Relaxed structures from a DFT study of an O vacancy holding one H in amorphous In-Ga oxide (In:Ga = 2:1)

They can include metastable forms and reference structures, such as a clean host or a free molecule. Learned potentials proposed many of the starting structures, and made any amorphous part.

A periodic cell (Ga24HIn48O107, charge +1), relaxed in r2SCAN:
180
Lattice="13.2038 0 0 0 13.2038 0 0 0 13.2038" pbc="T T T"
O 12.116 0.385 0.047
O 2.888 7.377 0.008
O 11.016 3.02 0.108
In 4.043 5.543 0.085
O 13.2 5.75 0.125
In 2.43 1.377 0.181
O 8.911 0.623 0.41
In 5.595 2.439 0.358
In 7.556 5.405 0.358
O 9.887 5.476 0.379
Ga 4.67 10.902 0.476
O 8.235 7.444 0.62
O 2.902 10.335 0.677
O 5.664 4.408 0.785
In 12.393 10.164 0.854
Ga 12.329 2 1.027
O 8.249 3.454 1.094
In 10.276 7.423 1.061
Ga 1.815 11.77 1.141
In 10.475 12.643 1.075
O 12.116 8.216 1.238
Ga 2.862 8.631 1.358
O 6.325 0.804 1.465
O 3.883 2.183 1.709
O 2.429 0.074 2.014
O 6.35 6.551 2.009
In 13.187 6.581 1.995
In 10.038 4.188 2.133
O 3.595 5.12 2.186
O 7.28 9.425 2.18
O 5 11.336 2.245
O 0.573 11.036 2.252
O 11.057 10.963 2.288
O 11.814 0.644 2.485
O 1.437 8.134 2.466
In 8.062 1.126 2.61
O 11.97 3.169 2.597
O 11.277 5.95 2.592
O 8.881 12.444 2.64
In 4.713 0.131 2.735
Ga 3.068 3.439 2.822
Ga 5.476 5.198 2.819
Ga 7.744 7.514 2.763
O 4.047 8.438 2.774
In 9.084 10.403 2.902
O 9.512 8.246 2.979
O 1.502 2.545 3.24
O 8.638 5.732 3.329
O 9.462 2.424 3.436
O 1.166 5.519 3.364
In 5.596 9.724 3.444
In 2.868 6.779 3.611
In 12.387 12.111 3.619
Ga 1.981 0.822 3.719
O 6.55 3.96 3.651
Ga 11.114 1.71 3.886
O 6.311 0.687 4.141
In 0.839 9.32 4.129
In 0.077 3.914 4.166
O 4.631 5.991 4.391
In 10.469 6.629 4.412
O 3.533 0.196 4.499
O 3.856 3.272 4.473
O 6.731 8.152 4.565
Ga 7.957 4.66 4.801
O 12.254 7.979 4.827
O 0.781 13.164 4.775
In 5.762 2.528 4.946
O 9.659 10.454 4.927
O 12.594 10.54 4.904
O 11.188 0.054 4.996
O 6.581 10.949 4.964
O 2.473 10.273 5.059
O 12.098 2.514 5.303
O 12.084 5.294 5.285
O 1.929 7.707 5.29
Ga 11.191 9.388 5.521
Ga 5.605 6.924 5.638
Ga 6.78 12.695 5.56
O 9.532 5.111 5.679
O 8.389 0.357 5.878
O 7.551 3.082 5.917
In 7.908 9.469 5.866
O 9.691 8.014 5.993
O 1.368 4.477 6.061
O 7.051 5.828 6.121
In 0.306 6.571 6.055
H 4.605 8.322 6.058
In 2.46 12.142 6.109
In 3.402 4.248 6.269
In 9.943 12.193 6.323
Ga 3.003 9.022 6.423
In 12.684 0.71 6.458
In 11.024 3.988 6.684
O 4.938 2.873 6.92
O 4.619 5.801 7.023
Ga 8.375 1.861 7.109
O 11.181 10.25 7.177
O 5.928 13.107 7.197
O 8.424 11.057 7.275
O 3.019 0.571 7.384
In 8.77 6.612 7.372
O 3.311 10.61 7.425
O 10.144 2.278 7.489
O 0.734 12.334 7.452
Ga 4.672 1.172 7.719
O 0.541 1.937 7.773
Ga 0.938 3.716 7.818
In 6.23 4.509 7.796
O 7.64 8.475 7.781
O 13.088 7.297 7.921
O 2.615 7.961 7.916
O 11.282 12.951 7.866
O 12.563 4.512 8.077
O 10.047 5.157 8.24
O 2.602 4.248 8.488
In 9.648 9.607 8.453
O 8.341 0.582 8.637
O 7.521 3.092 8.562
In 12.515 11.231 8.571
In 3.732 6.388 8.832
In 7.191 11.956 8.771
In 1.542 0.478 8.971
O 7.443 5.862 8.961
O 10.059 7.69 9.134
Ga 1.146 8.024 9.125
O 5.714 10.442 9.08
Ga 3.893 10.68 9.132
In 11.751 6.122 9.158
In 10.424 1.161 9.297
Ga 6.785 8.907 9.428
O 4.895 1.705 9.51
O 0.587 9.743 9.562
O 5.024 4.85 9.72
O 5.316 7.677 9.706
In 8.851 4.457 9.832
O 8.222 10.329 9.883
O 11.076 10.324 9.922
O 3.102 12.316 9.868
In 7.158 1.697 10.051
In 3.555 3.349 10.332
O 2.424 7.068 10.346
O 0.129 12.384 10.322
O 1.862 2.01 10.435
O 12.145 1.59 10.581
O 9.264 2.555 10.595
Ga 6.348 6.143 10.591
O 13.001 7.199 10.552
O 6.556 12.889 10.609
O 3.262 9.863 10.663
O 10.343 5.735 10.87
Ga 9.438 7.42 10.888
O 10.219 12.944 10.861
In 4.494 0.139 11.009
O 13.047 4.383 10.98
O 7.626 7.923 10.976
In 12.229 9.046 11.128
Ga 0.294 2.623 11.245
In 1.603 11.07 11.167
In 9.615 10.978 11.363
O 7.551 4.972 11.498
In 4.08 8.185 11.518
Ga 11.984 13.113 11.487
In 1.215 5.931 11.671
O 2.822 4.563 11.935
O 6.992 1.833 12.126
O 4.053 1.905 12.132
O 10.346 8.505 12.078
O 5.388 6.627 12.15
In 11.531 4.866 12.418
O 0.456 9.836 12.425
In 9.071 2.451 12.657
O 11.174 11.255 12.726
O 1.918 12.596 12.698
O 8.086 10.989 12.841
O 5.016 12.467 12.849
In 7.141 12.887 12.817
O 5.297 9.416 12.851
In 7.29 9.051 13.044
O 0.669 2.436 13.156

A periodic cell (Ga24HIn48O107, charge +1), relaxed in HSE06:
180
Lattice="13.2038 0 0 0 13.2038 0 0 0 13.2038" pbc="T T T"
O 12.081 0.374 0.02
O 2.921 7.39 0.03
O 11.021 3.025 0.079
In 4.046 5.544 0.079
O 13.202 5.789 0.104
In 2.428 1.356 0.195
In 7.561 5.42 0.346
O 8.9 0.626 0.404
In 5.574 2.435 0.363
O 9.928 5.501 0.382
Ga 4.677 10.906 0.483
O 8.249 7.458 0.599
O 2.914 10.336 0.705
O 5.664 4.405 0.76
In 12.368 10.161 0.853
Ga 12.309 1.986 1.002
O 8.278 3.512 1.063
In 10.289 7.432 1.052
Ga 1.807 11.761 1.134
In 10.456 12.633 1.069
O 12.116 8.227 1.293
Ga 2.88 8.634 1.386
O 6.32 0.822 1.485
O 3.876 2.172 1.724
O 2.416 0.069 2.008
O 6.387 6.537 1.996
In 13.191 6.576 1.987
In 10.046 4.198 2.12
O 3.611 5.108 2.187
O 7.301 9.42 2.194
O 0.549 11.044 2.222
O 5.02 11.342 2.25
O 11.051 10.973 2.299
O 11.808 0.629 2.464
O 1.448 8.125 2.486
In 8.055 1.077 2.629
O 11.964 3.153 2.58
O 11.297 5.932 2.611
O 8.851 12.406 2.605
In 4.716 0.125 2.753
Ga 3.084 3.433 2.846
Ga 5.483 5.212 2.815
Ga 7.763 7.512 2.763
O 4.053 8.452 2.804
In 9.107 10.385 2.914
O 9.526 8.237 2.968
O 1.519 2.547 3.276
O 1.166 5.508 3.347
O 8.653 5.737 3.343
O 9.46 2.388 3.385
In 5.621 9.725 3.441
In 2.864 6.77 3.62
In 12.385 12.101 3.61
Ga 1.97 0.807 3.714
O 6.55 3.985 3.665
Ga 11.113 1.7 3.861
O 6.297 0.693 4.165
In 0.065 3.91 4.152
In 0.819 9.283 4.153
O 4.643 6.024 4.366
In 10.479 6.62 4.413
O 3.513 0.166 4.487
O 3.875 3.292 4.495
O 6.738 8.161 4.578
Ga 7.959 4.676 4.812
O 0.768 13.154 4.768
In 5.777 2.549 4.95
O 12.246 7.962 4.865
O 9.646 10.447 4.939
O 12.568 10.511 4.868
O 11.186 0.042 4.984
O 6.573 10.95 4.981
O 2.416 10.258 5.102
O 12.08 2.507 5.285
O 12.095 5.276 5.293
O 1.922 7.684 5.293
Ga 11.178 9.379 5.534
Ga 5.608 6.921 5.631
Ga 6.773 12.694 5.578
O 9.54 5.117 5.681
O 8.384 0.353 5.892
O 7.563 3.082 5.911
In 7.904 9.477 5.879
O 9.682 8.01 5.989
O 1.37 4.473 6.067
O 7.048 5.83 6.136
In 0.308 6.552 6.056
H 4.605 8.317 6.075
In 2.452 12.129 6.121
In 3.391 4.216 6.309
In 9.94 12.195 6.319
In 12.681 0.704 6.439
Ga 2.994 9.021 6.438
In 11.017 3.991 6.686
O 4.95 2.863 6.924
O 4.607 5.785 7.018
Ga 8.369 1.867 7.114
O 11.181 10.248 7.185
O 5.935 13.108 7.216
O 8.431 11.064 7.28
O 3.035 0.548 7.388
In 8.768 6.622 7.374
O 3.334 10.608 7.431
O 10.13 2.297 7.503
O 0.73 12.333 7.454
Ga 4.677 1.17 7.732
O 0.554 1.922 7.737
Ga 0.921 3.704 7.808
In 6.22 4.52 7.81
O 7.655 8.489 7.788
O 11.278 12.96 7.847
O 13.104 7.258 7.922
O 2.611 7.96 7.921
O 12.543 4.485 8.093
O 10.038 5.173 8.237
O 2.591 4.222 8.479
In 9.655 9.614 8.461
O 8.335 0.597 8.646
O 7.502 3.099 8.569
In 12.51 11.239 8.573
In 3.752 6.416 8.829
In 7.199 11.966 8.777
In 1.551 0.48 8.953
O 7.44 5.864 8.956
In 11.745 6.122 9.148
O 10.066 7.7 9.138
Ga 1.141 8.015 9.127
O 5.726 10.455 9.104
Ga 3.904 10.688 9.141
In 10.413 1.17 9.286
Ga 6.798 8.919 9.433
O 4.883 1.718 9.52
O 0.578 9.738 9.552
O 5.01 4.865 9.709
O 5.323 7.692 9.708
In 8.848 4.463 9.827
O 11.08 10.327 9.93
O 8.24 10.352 9.874
O 3.113 12.321 9.879
In 7.157 1.709 10.059
In 3.542 3.358 10.319
O 2.43 7.064 10.343
O 0.137 12.393 10.311
O 1.859 2.016 10.408
O 13.007 7.197 10.535
O 12.149 1.611 10.551
O 9.244 2.563 10.603
Ga 6.346 6.159 10.585
O 6.552 12.915 10.602
O 3.255 9.864 10.665
O 10.249 12.945 10.834
O 10.351 5.722 10.856
Ga 9.448 7.412 10.889
In 4.496 0.149 11.014
O 13.062 4.38 10.999
O 7.642 7.948 10.969
In 12.228 9.037 11.113
Ga 0.304 2.622 11.238
In 1.595 11.071 11.159
In 9.614 11.007 11.351
O 7.566 5.017 11.489
In 4.08 8.196 11.53
Ga 11.998 13.154 11.453
In 1.219 5.924 11.653
O 2.832 4.574 11.925
O 6.978 1.841 12.134
O 4.034 1.891 12.148
O 5.37 6.63 12.132
O 10.391 8.451 12.081
In 11.54 4.877 12.411
O 0.413 9.873 12.409
In 9.066 2.455 12.663
O 1.923 12.583 12.696
O 8.056 10.998 12.795
O 11.093 11.216 12.777
O 5.032 12.46 12.84
In 7.135 12.899 12.814
O 5.306 9.42 12.863
In 7.297 9.064 13.045
O 0.668 2.395 13.145

A periodic cell (Ga24HIn48O107, charge -1), relaxed in r2SCAN:
180
Lattice="13.2038 0 0 0 13.2038 0 0 0 13.2038" pbc="T T T"
O 8.543 7.416 0.04
O 12.147 0.46 0.088
In 4.073 5.537 0.067
O 0.137 5.579 0.125
In 2.428 1.517 0.165
O 8.905 0.579 0.391
In 5.537 2.513 0.397
In 7.724 5.393 0.364
O 9.924 5.375 0.584
Ga 4.767 10.768 0.65
O 2.936 10.337 0.68
O 5.808 4.494 0.775
In 12.401 10.121 0.792
Ga 12.346 2.084 0.98
O 12.117 8.124 1.012
Ga 1.92 11.852 1.072
In 10.523 12.683 1.087
O 8.314 3.269 1.199
In 10.258 7.355 1.292
Ga 2.749 8.597 1.293
O 6.203 0.886 1.546
O 3.628 2.673 1.454
In 0.08 6.504 1.92
O 2.68 0.096 1.996
O 6.786 6.53 2.018
O 7.43 9.489 2.003
O 0.537 11.216 2.037
O 3.812 5.346 2.158
O 10.983 10.917 2.176
In 10.093 4.096 2.272
O 5.032 11.136 2.442
O 11.806 0.626 2.545
In 8.06 1.28 2.499
O 12.024 3.213 2.476
O 1.363 8.09 2.484
O 4.022 8.351 2.594
O 11.436 6.032 2.666
O 8.936 12.609 2.714
Ga 2.852 3.731 2.781
Ga 5.64 5.306 2.802
Ga 7.604 7.864 2.935
In 9.016 10.553 2.902
In 4.834 13.128 2.868
O 1.44 5.15 3.107
O 9.455 8.143 3.088
O 1.489 2.449 3.229
O 8.948 5.383 3.489
O 9.493 2.368 3.562
In 2.98 6.762 3.609
In 12.461 12.052 3.554
Ga 2.055 0.794 3.684
O 6.618 3.995 3.653
Ga 11.029 1.5 3.997
In 0.081 3.787 4.126
In 4.994 9.705 4.079
O 6.328 0.706 4.211
O 4.857 6.183 4.336
O 3.837 3.39 4.361
In 0.72 9.008 4.357
In 10.496 6.538 4.506
O 3.556 0.147 4.556
O 6.765 8.255 4.56
O 12.398 10.335 4.61
O 0.81 13.144 4.744
In 5.738 2.584 4.871
Ga 8.061 4.573 4.916
O 9.571 10.444 4.916
O 6.621 11.03 5.034
O 11.237 13.101 5.033
O 12.202 7.839 5.104
O 12.104 5.149 5.214
O 1.824 7.373 5.226
O 12.057 2.417 5.295
O 2.061 10.293 5.267
Ga 11.073 9.326 5.517
Ga 6.82 12.744 5.64
Ga 5.714 6.898 5.778
O 7.564 3.035 5.929
In 7.866 9.504 5.926
O 8.442 0.365 5.967
O 1.337 4.254 6.016
O 9.568 5.16 5.955
O 9.657 8.015 6.026
In 2.41 12.23 6.128
O 7.122 5.757 6.166
In 0.267 6.35 6.244
In 3.356 4.061 6.29
Ga 3.351 9.306 6.256
In 9.947 12.138 6.362
In 12.673 0.687 6.471
In 11.07 3.956 6.759
H 5.41 8.024 6.798
O 4.968 2.785 6.864
O 4.571 5.608 6.962
O 11.186 10.27 7.127
Ga 8.382 1.859 7.174
O 3.531 10.857 7.344
O 8.452 11.052 7.341
O 5.951 13.111 7.283
O 2.948 0.713 7.408
O 10.163 2.271 7.537
In 8.859 6.597 7.496
O 0.733 12.383 7.471
O 2.876 8.19 7.733
Ga 4.665 1.144 7.754
Ga 0.933 3.646 7.829
In 6.244 4.468 7.785
O 7.756 8.491 7.843
O 0.35 1.938 7.9
O 12.709 4.754 7.906
O 11.278 12.953 7.884
O 0.023 7.352 8.036
O 2.6 4.131 8.45
O 10.189 5.094 8.435
In 9.693 9.58 8.49
In 12.533 11.26 8.542
O 7.525 3.074 8.581
O 8.346 0.59 8.715
In 3.848 6.484 8.701
In 7.242 11.961 8.838
Ga 1.402 8.209 8.906
In 1.514 0.518 9.033
O 7.469 5.823 8.97
O 5.767 10.444 9.101
Ga 3.962 10.744 9.095
O 10.099 7.668 9.222
In 10.43 1.141 9.343
In 11.816 6.145 9.305
Ga 6.83 8.914 9.428
O 4.895 1.7 9.534
O 0.671 9.789 9.5
O 5.034 4.878 9.679
O 5.329 7.691 9.677
O 11.159 10.387 9.848
In 8.871 4.474 9.923
O 8.273 10.351 9.921
O 3.14 12.344 9.867
In 7.12 1.713 10.097
O 2.411 7.103 10.136
In 3.578 3.359 10.293
O 0.173 12.399 10.336
O 1.851 2.059 10.455
O 12.156 1.554 10.591
O 9.242 2.543 10.611
Ga 6.374 6.163 10.59
O 3.284 9.863 10.578
O 6.523 12.892 10.654
O 12.875 7.141 10.805
O 13.007 4.428 10.879
O 7.588 7.911 10.885
O 10.222 12.947 10.899
In 12.31 9.084 11.047
In 4.48 0.094 11.128
O 10.271 5.8 11.054
Ga 9.42 7.495 11.088
Ga 0.249 2.67 11.216
In 1.661 11.102 11.157
In 9.706 10.937 11.39
O 7.516 4.925 11.521
In 4.115 8.217 11.486
Ga 11.998 13.07 11.543
In 1.261 5.99 11.609
O 2.86 4.619 11.862
O 10.362 8.844 11.918
O 4.091 1.9 12.111
O 5.362 6.643 12.116
O 6.972 1.837 12.184
O 0.535 9.84 12.381
In 11.564 4.928 12.465
O 2.041 12.695 12.643
In 9.099 2.412 12.66
O 11.354 11.384 12.654
O 5.365 9.388 12.838
O 8.159 11.028 12.847
In 7.144 12.869 12.802
O 5.079 12.346 12.961
O 0.656 2.514 13.093
O 2.8 7.385 13.081
In 7.38 9.079 13.05
O 11.055 3.015 13.154

A periodic cell (Ga24HIn48O107, charge -1), relaxed in HSE06:
180
Lattice="13.2038 0 0 0 13.2038 0 0 0 13.2038" pbc="T T T"
O 12.094 0.492 0.066
In 4.078 5.541 0.067
O 0.129 5.624 0.095
O 8.557 7.436 0.068
In 2.42 1.51 0.169
O 8.894 0.577 0.357
In 5.512 2.516 0.397
In 7.732 5.406 0.369
O 9.929 5.383 0.603
O 2.956 10.346 0.716
Ga 4.785 10.782 0.671
O 5.814 4.493 0.761
In 12.382 10.125 0.77
Ga 12.332 2.11 0.93
O 12.097 8.141 1.029
Ga 1.921 11.851 1.076
In 10.517 12.694 1.079
O 8.333 3.267 1.182
In 10.261 7.343 1.329
Ga 2.764 8.603 1.317
O 3.587 2.712 1.424
O 6.163 0.949 1.613
In 0.086 6.514 1.902
O 2.673 0.101 1.997
O 6.816 6.52 2.042
O 7.481 9.499 2.007
O 0.51 11.229 1.999
O 10.957 10.924 2.144
O 3.826 5.356 2.158
In 10.099 4.079 2.266
In 8.064 1.29 2.442
O 12.029 3.204 2.436
O 11.8 0.59 2.545
O 1.363 8.083 2.49
O 5.045 11.139 2.467
O 4.012 8.359 2.632
O 11.468 6.034 2.676
O 8.911 12.619 2.676
Ga 2.851 3.73 2.795
Ga 5.641 5.317 2.814
Ga 7.61 7.88 2.944
In 9.023 10.582 2.91
In 4.836 13.118 2.913
O 1.44 5.132 3.088
O 9.457 8.097 3.119
O 1.503 2.441 3.278
O 9.503 2.329 3.515
O 8.998 5.328 3.517
In 12.452 12.026 3.545
In 2.978 6.753 3.608
Ga 2.03 0.766 3.688
O 6.62 4.022 3.676
Ga 11.018 1.457 3.988
In 0.067 3.77 4.106
In 4.984 9.708 4.115
O 6.272 0.699 4.276
O 4.85 6.192 4.342
O 3.856 3.402 4.368
In 0.708 8.97 4.383
In 10.509 6.524 4.511
O 12.362 10.272 4.526
O 3.511 0.086 4.557
O 6.759 8.27 4.561
O 0.786 13.112 4.74
In 5.759 2.603 4.879
Ga 8.071 4.579 4.939
O 9.552 10.446 4.913
O 11.231 13.069 5.032
O 12.189 7.816 5.146
O 6.603 11.026 5.08
O 12.106 5.116 5.215
O 1.8 7.332 5.205
O 12.041 2.394 5.269
O 1.998 10.263 5.34
Ga 11.056 9.316 5.513
Ga 6.803 12.742 5.675
Ga 5.718 6.89 5.779
O 7.594 3.025 5.915
In 7.862 9.507 5.934
O 8.432 0.352 5.995
O 1.349 4.259 6.011
O 9.575 5.194 5.983
O 9.642 8.031 6.037
In 2.399 12.212 6.145
O 7.117 5.747 6.182
In 0.266 6.316 6.235
In 3.365 4.066 6.294
Ga 3.346 9.321 6.277
In 9.941 12.135 6.367
In 12.666 0.674 6.455
In 11.057 3.956 6.765
H 5.416 8.022 6.804
O 4.976 2.789 6.863
O 4.566 5.61 6.981
O 11.19 10.279 7.109
Ga 8.379 1.861 7.181
O 8.46 11.049 7.348
O 5.954 13.115 7.321
O 2.964 0.683 7.425
O 3.533 10.861 7.369
O 10.155 2.283 7.548
In 8.861 6.61 7.509
O 0.729 12.385 7.474
O 2.876 8.185 7.729
Ga 4.668 1.156 7.766
Ga 0.933 3.624 7.801
In 6.231 4.484 7.813
O 7.754 8.498 7.847
O 0.366 1.914 7.862
O 12.697 4.713 7.907
O 11.277 12.956 7.871
O 0.045 7.301 8.026
O 2.599 4.081 8.428
O 10.188 5.097 8.451
In 9.704 9.583 8.475
In 12.536 11.265 8.534
O 7.506 3.079 8.578
O 8.341 0.603 8.729
In 3.883 6.531 8.707
In 7.255 11.967 8.84
Ga 1.4 8.191 8.896
In 1.521 0.519 9.022
O 7.474 5.826 8.979
O 5.78 10.46 9.128
Ga 3.977 10.756 9.117
O 10.104 7.673 9.199
In 10.423 1.139 9.334
In 11.823 6.135 9.288
Ga 6.849 8.931 9.437
O 4.89 1.724 9.544
O 0.672 9.777 9.479
O 5.027 4.901 9.68
O 5.343 7.716 9.7
O 11.176 10.378 9.825
In 8.871 4.485 9.93
O 8.296 10.359 9.906
O 3.154 12.349 9.894
In 7.112 1.728 10.095
O 2.415 7.094 10.123
In 3.562 3.373 10.275
O 0.182 12.4 10.33
O 1.84 2.067 10.428
O 12.15 1.551 10.568
O 9.221 2.552 10.609
Ga 6.382 6.18 10.602
O 3.288 9.867 10.593
O 6.517 12.909 10.64
O 12.886 7.138 10.768
O 13.005 4.428 10.884
O 7.608 7.924 10.891
O 10.231 12.932 10.866
In 12.327 9.076 11.015
In 4.487 0.107 11.138
O 10.275 5.814 11.054
Ga 9.437 7.509 11.065
Ga 0.241 2.667 11.192
In 1.66 11.106 11.152
In 9.73 10.928 11.371
O 7.533 4.953 11.529
In 4.132 8.239 11.515
Ga 11.991 13.072 11.527
In 1.259 5.973 11.576
O 2.873 4.638 11.848
O 10.386 8.852 11.881
O 4.074 1.888 12.121
O 5.356 6.65 12.116
O 6.953 1.833 12.185
O 0.514 9.856 12.358
In 11.56 4.953 12.46
In 9.092 2.416 12.648
O 11.35 11.404 12.648
O 2.041 12.689 12.65
In 7.165 12.857 12.745
O 8.167 11.024 12.802
O 5.392 9.4 12.867
O 5.12 12.348 12.966
O 0.654 2.495 13.063
O 11.047 3.042 13.107
O 2.835 7.408 13.099
In 7.404 9.09 13.061

A periodic cell (Ga24HIn48O107, charge +1), relaxed in r2SCAN:
180
Lattice="13.2038 0 0 0 13.2038 0 0 0 13.2038" pbc="T T T"
In 3.987 5.435 0.023
O 12.062 0.35 0.085
In 2.452 1.586 0.12
O 11.022 3.078 0.108
O 0.09 5.517 0.129
In 7.702 5.333 0.154
O 9.877 5.594 0.288
In 5.602 2.581 0.427
O 8.91 0.555 0.508
Ga 4.895 10.713 0.527
O 12.146 8.146 0.67
O 3.056 10.377 0.699
O 5.835 4.65 0.932
O 7.757 7.363 0.93
In 10.202 7.525 0.93
Ga 12.318 2.022 1.05
O 8.327 3.479 1.018
In 12.554 10.13 1.021
O 3.567 3.041 1.153
Ga 2.789 8.605 1.218
Ga 2.149 11.951 1.19
In 10.522 12.545 1.17
O 6.215 0.923 1.565
In 13.178 6.575 1.855
O 2.893 0.252 2.036
In 10.045 4.238 2.107
O 3.687 5.487 2.104
O 1.281 8.208 2.316
O 5.325 11.103 2.304
O 0.859 11.191 2.279
O 11.821 0.671 2.511
O 11.293 6.079 2.534
O 11.314 10.975 2.5
O 11.874 3.206 2.631
Ga 2.721 3.824 2.622
O 8.886 12.286 2.64
In 8.053 1.002 2.651
O 9.587 8.327 2.723
O 3.862 8.481 2.732
Ga 5.449 5.208 2.814
O 1.356 2.519 2.947
Ga 7.805 7.433 2.891
In 4.872 13.046 2.859
O 1.345 5.294 3.145
In 9.253 10.341 3.094
O 8.64 5.69 3.203
O 9.401 2.347 3.419
O 6.133 6.79 3.473
O 6.477 3.901 3.625
In 2.818 6.842 3.628
O 7.374 9.141 3.713
In 12.667 12.267 3.669
Ga 2.362 1.259 3.906
Ga 11.069 1.716 3.902
In 1.373 9.682 3.905
In 5.25 9.708 3.91
O 3.631 2.909 4.092
O 6.434 0.61 4.176
In 0.103 3.817 4.197
In 10.549 6.596 4.445
O 4.185 5.533 4.55
O 3.769 0.228 4.638
Ga 7.951 4.554 4.723
O 1.046 0.175 4.794
In 5.619 2.441 4.829
O 3.096 10.474 4.832
O 13.033 10.611 4.914
O 11.326 0.009 5.041
O 12.119 7.986 4.999
O 9.914 10.465 5.066
O 12.265 5.336 5.236
O 1.927 8.06 5.158
O 12.008 2.491 5.333
O 6.453 10.999 5.299
O 9.632 4.877 5.422
Ga 5.471 6.617 5.428
Ga 11.561 9.618 5.536
O 4.909 8.388 5.6
Ga 6.805 12.733 5.704
O 9.328 7.826 5.756
In 7.936 9.521 5.849
O 8.454 0.357 5.939
O 7.43 3.034 5.921
O 1.415 3.342 5.905
O 7.055 5.766 5.967
In 3.256 4.254 6.053
In 0.335 6.771 6.118
In 2.576 12.227 6.1
H 1.88 5.78 6.223
Ga 3.271 9.053 6.314
In 10.019 12.239 6.391
In 12.799 0.735 6.48
In 11.07 3.982 6.648
O 4.805 2.856 6.757
O 4.639 5.705 6.995
Ga 8.352 1.868 7.139
In 8.671 6.618 7.308
O 11.351 10.181 7.282
O 8.548 11.05 7.343
O 5.974 13.199 7.31
O 3.277 10.622 7.4
O 3 0.616 7.455
O 0.784 12.313 7.463
O 10.098 2.343 7.577
In 6.198 4.402 7.641
Ga 4.662 1.228 7.726
Ga 0.932 3.561 7.731
O 7.65 8.512 7.749
O 2.758 8.005 7.788
O 12.685 4.646 7.892
O 11.328 12.931 7.93
O 13.125 7.443 8.043
O 0.303 1.871 8.073
O 10.066 5.212 8.114
O 2.542 4.203 8.446
O 7.46 3.026 8.55
In 9.709 9.631 8.517
O 8.366 0.554 8.704
In 3.64 6.263 8.721
In 12.577 11.238 8.666
O 7.41 5.77 8.823
In 7.257 11.926 8.846
In 1.556 0.453 9.029
Ga 1.337 8.198 8.972
In 11.792 6.133 9.132
O 10.061 7.68 9.08
O 5.727 10.437 9.057
Ga 3.903 10.683 9.105
In 10.421 1.127 9.318
Ga 6.681 8.826 9.295
O 4.904 1.699 9.518
O 4.994 4.779 9.621
O 5.23 7.61 9.597
In 8.856 4.378 9.681
O 0.673 9.766 9.667
O 3.145 12.302 9.908
O 8.256 10.291 9.958
In 7.138 1.688 10.105
O 11.151 10.219 10.081
O 2.307 7.078 10.201
In 3.547 3.307 10.26
Ga 6.268 6.034 10.448
O 0.174 12.394 10.401
O 1.876 1.965 10.524
O 12.081 1.623 10.636
O 9.241 2.519 10.597
O 3.304 9.841 10.644
O 6.577 12.879 10.667
O 10.259 5.657 10.779
Ga 9.38 7.328 10.758
O 7.521 7.754 10.775
O 13.005 4.389 10.858
O 12.681 7.085 10.858
O 10.272 12.872 10.929
In 4.527 0.102 11.098
Ga 0.274 2.65 11.204
O 7.511 4.893 11.349
In 12.414 9.055 11.274
In 1.728 11.142 11.262
In 4.094 8.121 11.44
In 9.646 10.921 11.474
Ga 12.021 13.175 11.511
In 1.176 5.939 11.596
O 2.785 4.581 11.788
O 5.309 6.49 12.029
O 4.178 1.892 12.111
O 7.007 1.834 12.213
O 9.689 8.477 12.19
In 11.537 4.909 12.337
O 0.587 9.962 12.537
In 7.455 8.874 12.647
In 9.137 2.345 12.664
O 2.043 12.731 12.74
O 5.426 9.243 12.818
O 8.028 10.909 12.9
O 5.1 12.329 12.919
In 7.151 12.86 12.853
O 11.102 11.025 12.961
O 0.581 2.428 13.097
O 2.823 7.375 13.064
